Relaxed crystal structures

MgBeS2 (Pna21), relaxed in r2SCAN:
{"group": "Pna2_1", "cell": {"a": 6.384, "b": 7.545, "c": 6.044}, "sites": [["Mg", "4a", 0.0907, 0.6213, 0.993], ["Be", "4a", 0.0736, 0.1259, -0.0021], ["S", "4a", 0.0552, 0.103, 0.3485], ["S", "4a", 0.1048, 0.648, 0.3979]]}

MgBeSe2 (Pna21), relaxed in r2SCAN:
{"group": "Pna2_1", "cell": {"a": 6.731, "b": 7.943, "c": 6.399}, "sites": [["Mg", "4a", 0.0897, 0.6216, 0.994], ["Be", "4a", 0.074, 0.1258, 0.9974], ["Se", "4a", 0.0573, 0.1042, 0.3489], ["Se", "4a", 0.1041, 0.6469, 0.3954]]}

ZnBeS2 (Pna21), relaxed in r2SCAN:
{"group": "Pna2_1", "cell": {"a": 6.238, "b": 7.251, "c": 5.95}, "sites": [["Zn", "4a", 0.0876, 0.6239, 0.996], ["Be", "4a", 0.077, 0.1255, 0.9945], ["S", "4a", 0.0669, 0.1096, 0.3513], ["S", "4a", 0.0988, 0.6404, 0.3867]]}
